Relaxed crystal structures

HgTe2 (Pa-3), relaxed in r2SCAN+rVV10:
{"group": "Pa-3", "cell": {"a": 7.239}, "sites": [["Hg", "4a", 0, 0, 0], ["Te", "8c", 0.3907, 0.3907, 0.3907]]}

Te8S (C2), relaxed in r2SCAN+rVV10:
{"group": "C2", "cell": {"a": 13.915, "b": 4.496, "c": 9.534, "beta": 93.27}, "sites": [["S", "2a", 0, 0.196, 0], ["Te", "4c", 0.9393, 0.8752, 0.188], ["Te", "4c", 0.7354, 0.8849, 0.1318], ["Te", "4c", 0.6683, 0.2926, 0.3332], ["Te", "4c", 0.5999, 0.9007, 0.5398]]}

Te8S (C2), relaxed in r2SCAN+rVV10:
{"group": "C2", "cell": {"a": 13.765, "b": 4.52, "c": 9.679, "beta": 93.25}, "sites": [["S", "2a", 0, 0.196, 0], ["Te", "4c", 0.8526, 0.8828, 0.016], ["Te", "4c", 0.8275, 0.8841, 0.3061], ["Te", "4c", 0.6721, 0.2885, 0.3373], ["Te", "4c", 0.5148, 0.885, 0.358]]}

Te5S (C2), relaxed in r2SCAN+rVV10:
{"group": "C2", "cell": {"a": 13.721, "b": 4.554, "c": 7.594, "beta": 124.42}, "sites": [["S", "2a", 0, 0.19, 0], ["Te", "4c", 0.842, 0.8762, 0.7124], ["Te", "4c", 0.6685, 0.8837, 0.8064], ["Te", "2b", 0, 0.7911, 0.5]]}

Te7S2 (C2), relaxed in r2SCAN+rVV10:
{"group": "C2", "cell": {"a": 13.493, "b": 4.381, "c": 9.9, "beta": 88.79}, "sites": [["Te", "2a", 0, 0.266, 0], ["S", "4c", 0.9218, 0.9149, 0.1653], ["Te", "4c", 0.7385, 0.8963, 0.1356], ["Te", "4c", 0.6654, 0.3034, 0.3381], ["Te", "4c", 0.5987, 0.9009, 0.5409]]}

Te7S2 (C2), relaxed in r2SCAN+rVV10:
{"group": "C2", "cell": {"a": 7.758, "b": 4.383, "c": 16.783, "beta": 89.66}, "sites": [["Te", "2a", 0, 0.27, 0], ["Te", "4c", 0.1371, 0.8748, 0.1179], ["S", "4c", 0.9078, 0.9075, 0.2202], ["Te", "4c", 0.007, 0.2757, 0.3224], ["Te", "4c", 0.1326, 0.8737, 0.4401]]}

Te7S2 (P-3m1), relaxed in r2SCAN+rVV10:
{"group": "P-3m1", "cell": {"a": 4.074, "c": 18.907}, "sites": [["Te", "1a", 0, 0, 0], ["Te", "2d", "1/3", "2/3", 0.0996], ["S", "2d", "1/3", "2/3", 0.7567], ["Te", "2c", 0, 0, 0.3179], ["Te", "2d", "1/3", "2/3", 0.4168]]}
